Relaxed point defects in BiIn2GaS6 (P21/m)

Each is one defect in a periodic cell, named by the atoms that it adds and removes. Nearby atoms may have rearranged, and its site needn't be the most stable one. Unless it was free, the lattice is the bulk crystal's, which may come from another functional.

One interstitial Be atom (BeBi6Ga6In12S36, charge +2), loosely relaxed in r2SCAN+rVV10:
61
Lattice="11.1858 0 -0.0145 0 11.3996 0 -5.5265 0 10.9693" pbc="T T T"
S 6.845 0.785 0.829
S 6.841 8.718 0.833
Be 5.561 10.454 0.775
S 6.747 4.753 0.863
Ga 3.136 2.855 0.974
Ga 3.137 6.649 0.976
Ga 2.774 10.452 1.027
S 1.895 4.753 1.431
S 1.759 1.038 1.469
S 1.76 8.466 1.473
S 9.775 2.821 2.39
S 9.776 6.679 2.391
In 7.188 2.869 2.534
In 7.19 6.635 2.536
S -1.053 10.45 2.47
In 7.679 10.45 2.605
S 4.547 10.453 2.655
S 4.548 2.833 2.855
S 4.549 6.672 2.859
In 3.06 0.989 3.888
In 3.048 4.753 3.889
In 3.064 8.516 3.889
Bi -1.126 4.748 4.22
S 7.452 0.935 4.34
Bi -1.005 1.019 4.31
Bi -1.001 8.482 4.31
S 7.455 8.566 4.343
S 7.384 4.752 4.379
S 1.443 2.859 4.741
S 1.442 6.645 4.74
S 1.544 10.45 4.699
S 4.237 0.971 6.189
S 4.201 4.754 6.21
S 4.238 8.535 6.192
S -1.755 2.881 6.596
S -1.756 6.619 6.597
S -1.726 10.45 6.652
Bi 6.769 10.452 6.747
Bi 6.75 2.872 6.755
Bi 6.748 6.635 6.757
In 2.671 10.453 7.015
In 2.608 2.856 7.06
In 2.604 6.648 7.059
S 1.091 0.91 8.044
S 1.089 8.594 8.045
S 1.086 4.751 8.063
In -1.569 1.007 8.436
In -1.569 8.494 8.436
In -1.565 4.753 8.528
S -4.159 0.961 8.589
S -4.168 4.753 8.612
S -4.159 8.545 8.59
S 3.732 2.847 9.535
S 3.728 6.654 9.534
S 3.816 10.448 9.465
Ga 2.522 0.918 9.873
Ga 2.518 8.583 9.875
Ga 2.453 4.75 9.954
S -1.072 2.823 10.134
S -1.072 6.679 10.136
S -1.358 10.452 10.192

One interstitial Be atom (BeBi6Ga6In12S36), loosely relaxed in r2SCAN+rVV10:
61
Lattice="11.1858 0 -0.0145 0 11.3996 0 -5.5265 0 10.9693" pbc="T T T"
S 6.724 4.753 0.767
S 6.672 0.981 0.865
S 6.671 8.52 0.869
Ga 3.294 2.856 0.984
Ga 3.295 6.651 0.99
Ga 3.302 10.449 1.017
S 2.026 0.955 1.41
S 2.023 4.754 1.398
S 2.025 8.548 1.416
S 9.928 10.451 2.313
S 9.832 2.846 2.366
In 7.281 2.903 2.39
In 7.288 6.599 2.392
S 9.839 6.652 2.369
In 7.352 10.452 2.354
S 4.641 2.855 2.912
S 4.647 6.647 2.917
S 4.651 10.452 2.923
In 3.102 0.946 3.864
In 3.103 4.753 3.879
In 3.113 8.556 3.867
Bi -0.993 0.946 4.198
Bi -0.985 8.555 4.198
Bi -1.068 4.747 4.261
S 7.438 4.752 4.295
S 7.533 0.796 4.392
S 7.538 8.711 4.397
S 1.477 10.445 4.649
S 1.482 2.857 4.665
S 1.49 6.646 4.67
Be 7.7 10.451 5.629
S 4.155 0.942 6.229
S 4.228 4.745 6.214
S 4.158 8.561 6.236
S -1.723 2.868 6.544
S -1.728 6.639 6.54
S -1.625 10.452 6.545
Bi 6.807 2.801 6.699
Bi 6.801 6.719 6.695
In 2.605 2.865 7.014
In 2.609 6.63 7.016
In 2.454 10.45 7.034
Bi 5.995 10.468 7.482
S 1.025 0.995 7.993
S 1.073 4.748 7.975
S 1.024 8.502 7.991
In -1.612 0.932 8.446
In -1.613 8.572 8.443
S -4.189 4.757 8.481
In -1.614 4.753 8.478
S -4.109 8.347 8.741
S -4.106 1.176 8.75
S 3.678 2.832 9.513
S 3.673 6.663 9.515
S 3.49 10.444 9.611
Ga 2.319 0.998 9.924
Ga 2.43 4.746 9.872
Ga 2.312 8.497 9.925
S -1.028 2.858 10.066
S -1.035 6.647 10.068
S -1.046 10.45 10.08

One interstitial Be atom (BeBi6Ga6In12S36, charge +1, atomic moments summing to 0.7 μB), relaxed in r2SCAN+rVV10:
61
Lattice="11.1858 0 -0.0145 0 11.3996 0 -5.5265 0 10.9693" pbc="T T T"
S 6.724 4.753 0.74
S 6.741 0.969 0.831
S 6.742 8.533 0.832
Ga 3.28 2.852 0.992
Ga 3.281 6.654 0.994
Ga 3.274 10.451 1.007
S 2.006 0.957 1.412
S 2.016 4.754 1.414
S 2.005 8.548 1.416
S 9.828 2.845 2.386
In 7.276 2.914 2.36
In 7.278 6.59 2.362
S 9.83 6.654 2.387
In 7.345 10.451 2.352
S 9.919 10.45 2.356
S 4.653 2.845 2.902
S 4.656 6.659 2.905
S 4.646 10.452 2.899
In 3.106 0.947 3.849
In 3.104 4.752 3.866
In 3.11 8.555 3.851
Bi -0.993 0.959 4.227
Bi -0.991 8.54 4.226
Bi -1.101 4.748 4.272
S 7.416 4.754 4.303
S 7.49 0.793 4.424
S 7.492 8.71 4.427
S 1.464 10.449 4.629
S 1.481 2.845 4.662
S 1.483 6.656 4.662
Be 7.786 10.451 5.512
S 4.158 0.938 6.223
S 4.216 4.751 6.194
S 4.159 8.568 6.227
S -1.759 2.847 6.583
S -1.762 6.656 6.582
S -1.674 10.453 6.605
Bi 6.762 2.824 6.712
Bi 6.758 6.685 6.711
In 2.594 2.864 7.006
In 2.593 6.638 7.004
In 2.429 10.451 6.992
Bi 5.993 10.459 7.501
S 1.05 0.981 8.013
S 1.075 4.751 7.975
S 1.049 8.52 8.013
In -1.627 0.946 8.49
S -4.199 4.753 8.515
In -1.613 4.751 8.49
In -1.626 8.556 8.488
S -4.16 1.156 8.771
S -4.158 8.356 8.764
S 3.726 2.855 9.486
S 3.725 6.644 9.487
S 3.62 10.448 9.548
Ga 2.412 1.007 9.901
Ga 2.455 4.75 9.857
Ga 2.411 8.491 9.901
S -1.033 2.856 10.08
S -1.038 6.646 10.08
S -1.052 10.45 10.084
